Relaxed structures from a DFT study of interstitial B in SiGe (F-43m)

They can include metastable forms and reference structures, such as a clean host or a free molecule. Learned potentials proposed many of the starting structures, and made any amorphous part.

A periodic cell (BGe108Si108, charge +1), relaxed in HSE06:
217
Lattice="-0.0001 0 -16.6403 16.6402 0 0.0001 0 -16.6402 0" pbc="T T T"
Ge 2.74 -13.862 -16.609
Ge 13.889 -13.876 -16.619
Ge 16.635 -11.088 -16.632
Ge 2.777 -2.781 -16.635
Ge 13.864 -2.78 -16.636
Ge 0.004 -0.01 -16.623
Ge 5.546 -0.004 -16.635
Si 6.934 -15.257 -15.252
Si 12.477 -15.255 -15.253
Si 4.168 -12.482 -15.261
Si 9.706 -12.481 -15.256
Si 1.39 -9.705 -15.255
Si 6.936 -9.71 -15.263
Si 12.471 -9.704 -15.26
Si 4.16 -6.934 -15.255
Si 9.702 -6.946 -15.267
Si 15.253 -6.934 -15.255
Si 1.385 -4.163 -15.253
Si 6.934 -4.163 -15.253
Si 12.476 -4.165 -15.251
Si 9.706 -1.39 -15.254
Si 1.379 -15.262 -15.231
Si 15.256 -12.477 -15.244
Si 4.164 -1.395 -15.249
Si 15.246 -1.393 -15.247
Ge 5.549 -13.868 -13.869
Ge 11.091 -13.868 -13.869
Ge 16.634 -13.868 -13.869
Ge 2.783 -11.091 -13.877
Ge 8.321 -11.093 -13.871
Ge 13.857 -11.091 -13.872
Ge 0 -8.319 -13.871
Ge 5.552 -8.319 -13.876
Ge 11.09 -8.319 -13.87
Ge 2.773 -5.548 -13.869
Ge 8.323 -5.548 -13.869
Ge 13.867 -5.548 -13.869
Ge 0 -2.776 -13.866
Ge 5.552 -2.776 -13.862
Ge 11.09 -2.777 -13.867
Ge 2.783 -0.005 -13.86
Ge 8.321 -0.003 -13.866
Ge 13.857 -0.005 -13.865
Si 4.168 -15.253 -12.477
Si 9.706 -15.255 -12.481
Si 15.256 -15.258 -12.493
Si 1.379 -12.474 -12.506
Si 6.934 -12.478 -12.485
Si 12.477 -12.48 -12.484
Si 4.164 -9.701 -12.488
Si 9.706 -9.706 -12.483
Si 15.246 -9.703 -12.49
Si 1.385 -6.932 -12.484
Si 6.934 -6.932 -12.484
Si 12.476 -6.93 -12.486
Si 4.16 -4.161 -12.482
Si 15.253 -4.161 -12.482
Si 9.702 -4.149 -12.47
Si 1.39 -1.391 -12.482
Si 6.936 -1.385 -12.474
Si 12.471 -1.391 -12.477
Ge 5.556 -16.638 -11.082
Ge 2.74 -13.873 -11.128
Ge 8.319 -13.865 -11.098
Ge 13.889 -13.86 -11.118
Ge 0.004 -11.085 -11.115
Ge 5.546 -11.091 -11.102
Ge 11.094 -11.089 -11.094
Ge 2.777 -8.314 -11.102
Ge 8.319 -8.319 -11.097
Ge 13.864 -8.315 -11.101
Ge 0 -5.545 -11.097
Ge 5.552 -5.541 -11.097
Ge 11.09 -5.546 -11.097
Ge 2.777 -2.775 -11.096
Ge 13.863 -2.776 -11.097
Ge 8.326 -2.746 -11.067
Ge 11.089 0.002 -11.09
Ge 16.635 -0.007 -11.105
Si 4.097 -12.461 -9.764
Si 1.374 -15.257 -9.721
Si 12.525 -15.264 -9.748
Si 6.942 -15.24 -9.693
Si 9.713 -12.491 -9.713
Si 15.271 -12.475 -9.727
Si 1.377 -9.693 -9.724
Si 6.934 -9.708 -9.708
Si 12.486 -9.705 -9.711
Si 4.164 -6.928 -9.716
Si 9.706 -6.933 -9.71
Si 15.246 -6.926 -9.714
Si 1.39 -4.161 -9.712
Si 6.936 -4.153 -9.706
Si 12.471 -4.157 -9.712
Si 4.161 -1.387 -9.708
Si 15.257 -1.395 -9.716
Si 9.697 -1.336 -9.657
Ge 5.432 -13.891 -8.406
Ge 11.197 -13.83 -8.384
Ge 16.638 -13.868 -8.33
Ge 2.748 -11.083 -8.334
Ge 8.336 -11.096 -8.32
Ge 13.908 -11.073 -8.343
Ge 0.004 -8.302 -8.331
Ge 5.546 -8.314 -8.325
Ge 11.094 -8.322 -8.327
Ge 2.783 -5.539 -8.326
Ge 8.321 -5.545 -8.324
Ge 13.857 -5.544 -8.325
Ge 5.556 -2.761 -8.318
Ge 11.089 -2.769 -8.319
Ge 16.635 -2.784 -8.328
Ge 2.747 -0.015 -8.336
Ge 13.881 -0.007 -8.327
Ge 8.345 -16.541 -8.222
Si 6.671 -12.331 -7.085
Si 12.544 -12.46 -6.956
Si 4.097 -9.652 -6.955
Si 4.108 -15.261 -6.942
Si 15.262 -15.258 -6.939
Si 9.946 -15.212 -6.893
Si 1.372 -12.474 -6.942
Si 9.713 -9.703 -6.925
Si 15.271 -9.689 -6.941
Si 1.379 -6.91 -6.942
Si 6.934 -6.931 -6.938
Si 12.477 -6.932 -6.936
Si 4.168 -4.156 -6.934
Si 9.706 -4.16 -6.936
Si 15.256 -4.172 -6.939
Si 1.374 -1.4 -6.938
Si 6.943 -1.372 -6.921
Si 12.525 -1.427 -6.945
Ge 11.197 -11.032 -5.586
Ge 8.319 -8.318 -5.551
Ge 13.889 -8.298 -5.557
Ge 2.74 -2.807 -5.554
Ge 5.433 -0.085 -5.572
Ge 2.742 -13.868 -5.548
Ge 7.505 -13.867 -5.549
B 9.439 -13.868 -5.549
Ge 13.887 -13.868 -5.548
Ge 16.638 -11.086 -5.548
Ge 5.433 -11.011 -5.525
Ge 2.741 -8.288 -5.543
Ge 5.549 -5.548 -5.548
Ge 11.091 -5.548 -5.548
Ge 16.634 -5.548 -5.548
Ge 8.319 -2.777 -5.546
Ge 13.889 -2.797 -5.54
Ge 11.197 -0.063 -5.511
Ge 16.638 -0.01 -5.548
Si 1.372 -15.261 -4.155
Si 4.108 -12.475 -4.155
Si 9.946 -12.523 -4.204
Si 15.262 -12.477 -4.158
Si 1.374 -9.695 -4.159
Si 6.943 -9.723 -4.176
Si 12.525 -9.668 -4.152
Si 4.168 -6.94 -4.163
Si 9.706 -6.935 -4.161
Si 15.256 -6.923 -4.158
Si 1.379 -4.185 -4.155
Si 6.934 -4.164 -4.159
Si 12.477 -4.163 -4.161
Si 9.713 -1.392 -4.172
Si 15.271 -1.406 -4.156
Si 12.544 -15.276 -4.14
Si 4.097 -1.443 -4.142
Si 6.671 -15.404 -4.012
Ge 8.345 -11.194 -2.875
Ge 16.638 -13.868 -2.766
Ge 2.747 -11.08 -2.761
Ge 13.882 -11.089 -2.769
Ge 5.556 -8.334 -2.778
Ge 11.089 -8.326 -2.777
Ge 16.636 -8.311 -2.769
Ge 2.783 -5.556 -2.771
Ge 13.857 -5.551 -2.771
Ge 8.321 -5.55 -2.773
Ge 0.004 -2.794 -2.766
Ge 5.546 -2.781 -2.772
Ge 11.094 -2.773 -2.77
Ge 2.748 -0.013 -2.763
Ge 8.336 0.001 -2.777
Ge 13.908 -0.022 -2.754
Ge 11.197 -13.905 -2.712
Ge 5.433 -13.844 -2.691
Si 15.271 -15.26 -1.369
Si 9.713 -15.244 -1.384
Si 1.374 -12.479 -1.376
Si 6.943 -12.495 -1.404
Si 9.697 -9.759 -1.44
Si 4.162 -9.708 -1.389
Si 15.257 -9.7 -1.381
Si 1.391 -6.934 -1.385
Si 6.936 -6.942 -1.391
Si 12.472 -6.939 -1.385
Si 4.164 -4.167 -1.381
Si 9.706 -4.162 -1.386
Si 15.246 -4.169 -1.383
Si 1.377 -1.403 -1.373
Si 6.934 -1.387 -1.389
Si 12.486 -1.39 -1.385
Si 4.097 -15.274 -1.333
Si 12.525 -12.471 -1.348
Ge 8.319 -13.87 0.001
Ge 5.556 -11.098 -0.015
Ge 11.089 -11.097 -0.007
Ge 2.777 -8.32 -0.001
Ge 8.326 -8.349 -0.03
Ge 13.863 -8.319 0.001
Ge 5.552 -5.555 0.001
Ge 0 -5.55 0
Ge 11.09 -5.549 0.001
Ge 8.319 -2.776 0
Ge 11.094 -0.006 -0.003

A periodic cell (BGe108Si108, net moment 1 μB), relaxed in HSE06:
217
Lattice="-0.0001 0 -16.6403 16.6402 0 0.0001 0 -16.6402 0" pbc="T T T"
Ge 2.769 -13.855 -16.619
Ge 8.322 -13.868 -16.637
Ge 2.777 -8.32 -16.634
Ge 13.868 -8.322 -16.637
Ge 0.013 -5.557 -16.62
Ge 8.32 -2.777 -16.634
Ge 13.855 -2.769 -16.619
Ge 2.647 -2.648 -16.585
Ge 5.557 -0.013 -16.62
Si 1.388 -15.299 -15.29
Si 12.489 -15.258 -15.257
Si 9.711 -12.482 -15.253
Si 15.258 -12.49 -15.257
Si 1.388 -9.708 -15.252
Si 6.935 -9.706 -15.254
Si 12.482 -9.712 -15.253
Si 4.167 -6.928 -15.257
Si 9.705 -6.935 -15.254
Si 6.927 -4.168 -15.257
Si 9.708 -1.388 -15.252
Si 15.298 -1.388 -15.29
Si 6.938 -15.252 -15.246
Si 4.162 -12.472 -15.245
Si 15.252 -6.938 -15.246
Si 1.372 -4.162 -15.22
Si 12.472 -4.163 -15.244
Si 4.161 -1.372 -15.22
Ge 2.776 -16.625 -13.851
Ge 0.006 -13.897 -13.895
Ge 5.548 -13.865 -13.863
Ge 11.1 -13.871 -13.869
Ge 2.773 -11.092 -13.863
Ge 8.323 -11.094 -13.868
Ge 13.871 -11.1 -13.869
Ge 0.001 -8.324 -13.864
Ge 5.546 -8.319 -13.869
Ge 11.093 -8.323 -13.868
Ge 2.781 -5.553 -13.863
Ge 8.319 -5.546 -13.869
Ge 13.864 -5.548 -13.863
Ge 5.552 -2.781 -13.863
Ge 11.092 -2.774 -13.863
Ge 16.624 -2.776 -13.851
Ge 8.324 -0.002 -13.863
Ge 13.897 -0.006 -13.895
Si 9.713 -15.256 -12.481
Si 15.259 -15.259 -12.487
Si 4.163 -15.244 -12.469
Si 1.387 -12.5 -12.499
Si 6.937 -12.479 -12.48
Si 12.483 -12.483 -12.481
Si 4.161 -9.706 -12.481
Si 9.708 -9.708 -12.48
Si 15.255 -9.713 -12.481
Si 1.389 -6.937 -12.479
Si 6.934 -6.935 -12.482
Si 12.479 -6.938 -12.48
Si 4.163 -4.163 -12.476
Si 9.706 -4.162 -12.481
Si 15.244 -4.163 -12.469
Si 1.388 -1.388 -12.48
Si 6.937 -1.389 -12.479
Si 12.499 -1.388 -12.499
Ge 2.774 -13.861 -11.089
Ge 8.324 -13.868 -11.095
Ge 13.871 -13.872 -11.097
Ge 0.003 -11.11 -11.106
Ge 5.548 -11.091 -11.095
Ge 11.095 -11.096 -11.094
Ge 2.774 -8.327 -11.093
Ge 8.32 -8.321 -11.094
Ge 13.868 -8.324 -11.095
Ge 0 -5.55 -11.094
Ge 5.55 -5.55 -11.091
Ge 11.091 -5.549 -11.095
Ge 2.774 -2.775 -11.093
Ge 8.327 -2.774 -11.093
Ge 13.861 -2.775 -11.089
Ge 0.002 -0.002 -11.094
Ge 5.55 -0.001 -11.094
Ge 11.109 -0.003 -11.106
Si 1.387 -15.252 -9.709
Si 6.936 -15.254 -9.708
Si 12.483 -15.256 -9.709
Si 4.161 -12.473 -9.707
Si 9.708 -12.481 -9.707
Si 15.256 -12.484 -9.709
Si 1.387 -9.721 -9.714
Si 6.935 -9.707 -9.706
Si 12.481 -9.709 -9.707
Si 4.162 -6.943 -9.71
Si 9.707 -6.935 -9.706
Si 15.254 -6.936 -9.708
Si 1.387 -4.163 -9.709
Si 6.942 -4.162 -9.71
Si 12.473 -4.161 -9.707
Si 4.163 -1.387 -9.709
Si 9.721 -1.387 -9.713
Si 15.252 -1.388 -9.709
Ge 2.778 -16.636 -8.326
Ge 0.001 -13.868 -8.32
Ge 5.549 -13.861 -8.326
Ge 11.095 -13.869 -8.322
Ge 2.774 -11.097 -8.314
Ge 8.321 -11.094 -8.32
Ge 13.869 -11.096 -8.322
Ge 0.001 -8.329 -8.329
Ge 5.548 -8.323 -8.317
Ge 11.093 -8.322 -8.32
Ge 2.773 -5.558 -8.332
Ge 8.322 -5.549 -8.317
Ge 13.86 -5.55 -8.326
Ge 5.557 -2.774 -8.332
Ge 11.096 -2.774 -8.314
Ge 16.636 -2.778 -8.325
Ge 8.329 -0.001 -8.329
Ge 13.868 -0.001 -8.32
Si 4.174 -4.174 -6.963
Si 1.385 -1.385 -6.952
Si 9.708 -15.255 -6.934
Si 15.252 -15.252 -6.935
Si 4.163 -15.245 -6.941
Si 1.387 -12.486 -6.928
Si 6.935 -12.479 -6.932
Si 12.48 -12.481 -6.936
Si 4.16 -9.708 -6.929
Si 9.707 -9.707 -6.933
Si 15.254 -9.708 -6.934
Si 1.388 -6.942 -6.943
Si 6.934 -6.935 -6.93
Si 12.479 -6.935 -6.932
Si 9.707 -4.16 -6.929
Si 15.245 -4.164 -6.941
Si 6.942 -1.389 -6.943
Si 12.486 -1.387 -6.928
Ge 5.571 -16.613 -5.567
Ge 16.612 -5.572 -5.567
Ge 2.778 -2.779 -5.589
Ge 0.004 -0.004 -5.557
Ge 2.78 -13.871 -5.538
Ge 8.326 -13.861 -5.546
Ge 13.865 -13.865 -5.548
Ge 0 -11.093 -5.546
Ge 5.548 -11.094 -5.542
Ge 11.094 -11.094 -5.548
Ge 2.772 -8.32 -5.545
Ge 8.321 -8.322 -5.545
Ge 13.861 -8.327 -5.546
Ge 5.546 -5.547 -5.548
Ge 11.094 -5.548 -5.542
Ge 8.319 -2.772 -5.545
Ge 13.871 -2.78 -5.538
Ge 11.093 -0.001 -5.546
Si 1.35 -15.238 -4.164
Si 6.943 -15.245 -4.158
Si 12.471 -15.245 -4.162
Si 4.159 -12.48 -4.153
Si 9.709 -12.475 -4.158
Si 15.245 -12.472 -4.162
Si 1.386 -9.707 -4.158
Si 6.934 -9.706 -4.155
Si 12.475 -9.709 -4.158
Si 4.162 -6.936 -4.159
Si 9.705 -6.934 -4.155
Si 15.245 -6.943 -4.158
Si 1.354 -4.16 -4.171
Si 6.936 -4.162 -4.159
Si 12.479 -4.16 -4.153
Si 4.159 -1.355 -4.171
Si 9.706 -1.386 -4.158
Si 15.237 -1.35 -4.164
Ge 8.324 -16.636 -2.771
Ge 13.853 -16.622 -2.77
Ge 5.538 -13.878 -2.771
Ge 11.092 -13.862 -2.771
Ge 16.622 -13.853 -2.77
Ge 2.773 -11.091 -2.77
Ge 8.318 -11.095 -2.77
Ge 13.862 -11.092 -2.771
Ge 5.55 -8.316 -2.769
Ge 11.095 -8.318 -2.77
Ge 16.636 -8.324 -2.771
Ge 2.76 -5.559 -2.776
Ge 8.316 -5.55 -2.769
Ge 13.877 -5.538 -2.771
Ge 5.559 -2.76 -2.776
Ge 11.091 -2.773 -2.77
Ge 2.698 -16.579 -2.704
Ge 16.579 -2.698 -2.705
Si 2.389 -2.389 -2.659
Si 9.71 -15.252 -1.384
Si 15.292 -15.293 -1.387
Si 1.388 -12.481 -1.386
Si 6.929 -12.487 -1.383
Si 12.495 -12.496 -1.384
Si 4.161 -9.704 -1.385
Si 9.708 -9.708 -1.383
Si 15.251 -9.711 -1.384
Si 1.384 -6.945 -1.382
Si 6.916 -6.916 -1.376
Si 12.487 -6.929 -1.383
Si 9.704 -4.161 -1.385
Si 4.068 -4.068 -1.385
Si 6.944 -1.384 -1.382
Si 12.481 -1.388 -1.386
Si 4.167 -15.248 -1.336
Si 15.247 -4.167 -1.336
B 1.386 -1.386 -1.236
Ge 0.116 -0.116 -0.116
Ge 13.893 -13.893 -0.004
Ge 0.001 -11.096 0.001
Ge 5.547 -11.093 0.001
Ge 11.102 -11.102 -0.001
Ge 8.314 -8.314 -0.003
Ge 5.509 -5.51 -0.014
Ge 11.093 -5.547 0.001
Ge 11.096 -0.001 0.001

A periodic cell (BGe108Si108, net moment 1 μB), relaxed in HSE06:
217
Lattice="-0.0001 0 -16.6403 16.6402 0 0.0001 0 -16.6402 0" pbc="T T T"
Ge 0.008 -16.633 -16.636
Ge 11.101 -11.086 -16.636
Si 9.664 -1.43 -15.534
Ge 11.557 -16.175 -15.431
Si 6.933 -15.266 -15.259
Si 4.168 -12.484 -15.252
Si 9.718 -12.49 -15.27
Si 6.94 -9.716 -15.252
Si 4.154 -6.94 -15.25
Si 9.703 -6.937 -15.257
Si 15.25 -6.926 -15.252
Si 1.378 -4.153 -15.252
Si 6.881 -4.213 -15.254
Si 12.468 -4.161 -15.259
Si 4.156 -1.391 -15.257
Si 15.244 -1.376 -15.271
Si 1.397 -15.249 -15.248
Si 15.348 -12.386 -15.248
Si 1.426 -9.667 -15.239
Si 12.485 -9.697 -15.248
Si 13.076 -14.657 -14.759
Ge 11.043 -2.723 -13.975
Ge 8.371 -0.05 -13.975
Ge 5.552 -13.875 -13.87
Ge 0.03 -13.846 -13.859
Ge 2.793 -11.085 -13.863
Ge 8.331 -11.105 -13.868
Ge 13.887 -11.063 -13.859
Ge 0.009 -8.301 -13.863
Ge 5.553 -8.322 -13.868
Ge 11.092 -8.316 -13.863
Ge 8.314 -5.552 -13.873
Ge 2.772 -5.541 -13.868
Ge 13.859 -5.541 -13.87
Ge 5.542 -2.78 -13.873
Ge 16.628 -2.763 -13.868
Ge 2.778 -0.002 -13.864
Ge 11.091 -13.705 -13.716
Ge 14.027 -0.003 -13.717
Si 4.167 -15.255 -12.479
Si 9.721 -15.289 -12.528
Si 1.41 -12.466 -12.466
Si 6.939 -12.489 -12.484
Si 4.173 -9.704 -12.473
Si 9.712 -9.706 -12.475
Si 15.268 -9.683 -12.466
Si 1.39 -6.92 -12.473
Si 6.935 -6.935 -12.478
Si 12.479 -6.926 -12.479
Si 4.159 -4.158 -12.478
Si 15.245 -4.155 -12.484
Si 9.706 -4.13 -12.523
Si 1.387 -1.381 -12.476
Si 6.964 -1.387 -12.523
Si 12.444 -1.373 -12.528
Si 15.365 -15.219 -12.375
Si 12.515 -12.368 -12.374
Ge 11.098 -16.636 -11.103
Ge 2.791 -13.865 -11.083
Ge 8.336 -13.886 -11.12
Ge 13.883 -13.851 -11.061
Ge 0.007 -11.086 -11.084
Ge 5.56 -11.096 -11.091
Ge 2.776 -8.317 -11.093
Ge 8.321 -8.321 -11.094
Ge 13.869 -8.302 -11.082
Ge 5.545 -5.549 -11.096
Ge 11.087 -5.524 -11.115
Ge 16.638 -5.534 -11.091
Ge 2.772 -2.773 -11.094
Ge 8.32 -2.773 -11.11
Ge 13.848 -2.757 -11.12
Ge 5.569 -0.007 -11.115
Ge 0.068 -16.638 -11.021
Ge 11.095 -11.025 -11.02
Si 6.944 -15.257 -9.718
Si 12.481 -15.252 -9.704
Si 1.432 -15.241 -9.658
Si 4.175 -12.477 -9.699
Si 9.711 -12.489 -9.712
Si 15.268 -12.466 -9.678
Si 1.393 -9.701 -9.699
Si 6.942 -9.71 -9.703
Si 12.493 -9.661 -9.657
Si 4.161 -6.933 -9.705
Si 9.709 -6.926 -9.716
Si 15.257 -6.919 -9.699
Si 1.383 -4.152 -9.703
Si 6.934 -4.16 -9.716
Si 12.477 -4.15 -9.718
Si 4.168 -1.384 -9.716
Si 9.706 -1.387 -9.719
Si 15.245 -1.383 -9.712
Ge 0.01 -13.864 -8.296
Ge 5.56 -13.873 -8.32
Ge 11.092 -13.87 -8.316
Ge 2.778 -11.094 -8.316
Ge 8.323 -11.108 -8.321
Ge 13.87 -11.083 -8.296
Ge 0 -8.315 -8.316
Ge 5.546 -8.326 -8.322
Ge 11.088 -8.298 -8.292
Ge 8.315 -5.551 -8.329
Ge 2.768 -5.547 -8.322
Ge 13.861 -5.534 -8.32
Ge 5.542 -2.779 -8.329
Ge 11.09 -2.772 -8.325
Ge 16.626 -2.77 -8.321
Ge 2.795 -0.006 -8.292
Ge 8.322 -0.004 -8.326
Ge 13.864 -0.001 -8.316
Si 4.176 -15.255 -6.924
Si 9.706 -15.262 -6.931
Si 15.249 -15.255 -6.925
Si 1.396 -12.475 -6.917
Si 6.942 -12.489 -6.926
Si 12.479 -12.485 -6.925
Si 4.163 -9.709 -6.929
Si 9.711 -9.73 -6.925
Si 15.259 -9.698 -6.917
Si 1.384 -6.931 -6.929
Si 6.932 -6.942 -6.937
Si 12.479 -6.918 -6.923
Si 4.152 -4.162 -6.937
Si 9.701 -4.166 -6.945
Si 15.245 -4.152 -6.926
Si 1.363 -1.382 -6.925
Si 6.928 -1.393 -6.945
Si 12.472 -1.387 -6.931
Ge 8.315 -8.342 -5.555
Ge 5.537 -5.557 -5.554
Ge 2.752 -2.779 -5.555
Ge 8.306 -2.787 -5.565
Ge 2.783 -13.871 -5.54
Ge 8.323 -13.88 -5.536
Ge 13.861 -13.873 -5.539
Ge 0.004 -11.09 -5.534
Ge 5.548 -11.104 -5.546
Ge 11.09 -11.125 -5.517
Ge 2.77 -8.324 -5.546
Ge 13.863 -8.311 -5.54
Ge 11.082 -5.548 -5.547
Ge 16.63 -5.545 -5.546
Ge 13.854 -2.771 -5.536
Ge 5.546 -0.012 -5.547
Ge 11.084 -0.01 -5.537
Ge 16.609 -0.004 -5.517
Si 1.385 -15.255 -4.161
Si 6.924 -15.267 -4.164
Si 12.474 -15.26 -4.151
Si 4.169 -12.486 -4.151
Si 15.251 -12.483 -4.158
Si 6.936 -9.725 -4.157
Si 12.479 -9.709 -4.161
Si 9.7 -6.955 -4.176
Si 4.154 -6.94 -4.158
Si 15.248 -6.925 -4.151
Si 1.369 -4.158 -4.157
Si 6.921 -4.173 -4.172
Si 12.467 -4.17 -4.164
Si 4.139 -1.394 -4.176
Si 9.684 -1.41 -4.172
Si 9.717 -12.534 -4.111
Si 1.389 -9.705 -4.149
Si 15.2 -1.377 -4.111
Ge -0.002 -13.87 -2.774
Ge 5.557 -13.877 -2.767
Ge 2.777 -11.1 -2.771
Ge 8.326 -11.114 -2.767
Ge 13.864 -11.095 -2.774
Ge 5.541 -8.339 -2.778
Ge 11.091 -8.325 -2.776
Ge 16.634 -8.316 -2.771
Ge 2.755 -5.553 -2.778
Ge 8.3 -5.584 -2.799
Ge 13.857 -5.537 -2.767
Ge 5.51 -2.794 -2.799
Ge 11.063 -2.807 -2.792
Ge 16.62 -2.768 -2.767
Ge 2.769 -0.003 -2.776
Ge 8.287 -0.031 -2.791
Ge 11.075 -13.967 -2.698
Ge 13.767 -0.019 -2.699
Si 4.16 -15.261 -1.388
Si 15.254 -15.274 -1.396
Si 1.389 -12.48 -1.382
Si 6.981 -12.53 -1.372
Si 12.46 -12.48 -1.396
Si 4.17 -9.725 -1.38
Si 9.706 -9.713 -1.389
Si 15.254 -9.704 -1.382
Si 6.921 -6.953 -1.392
Si 1.369 -6.924 -1.38
Si 12.473 -6.934 -1.388
Si 4.14 -4.173 -1.392
Si 9.673 -4.203 -1.418
Si 15.205 -4.114 -1.372
Si 1.381 -1.388 -1.389
Si 6.891 -1.421 -1.418
Si 9.763 -15.498 -1.321
Si 12.236 -1.331 -1.322
B 10.709 -0.386 -0.349
Ge 14.021 -13.713 -0.071
Ge 8.21 -2.884 -0.057
Ge 8.388 -13.964 -0.011
Ge 2.78 -13.867 -0.001
Ge 5.575 -11.122 0
Ge 0.068 -11.026 0
Ge 2.787 -8.307 -0.005
Ge 8.319 -8.327 -0.002
Ge 13.867 -8.314 -0.001
Ge 5.517 -5.576 -0.012
Ge 11.08 -5.549 -0.008
Ge 16.612 -5.519 0
Ge 2.766 -2.775 -0.002
Ge 13.77 -2.706 -0.012
Ge 5.545 -0.013 -0.008
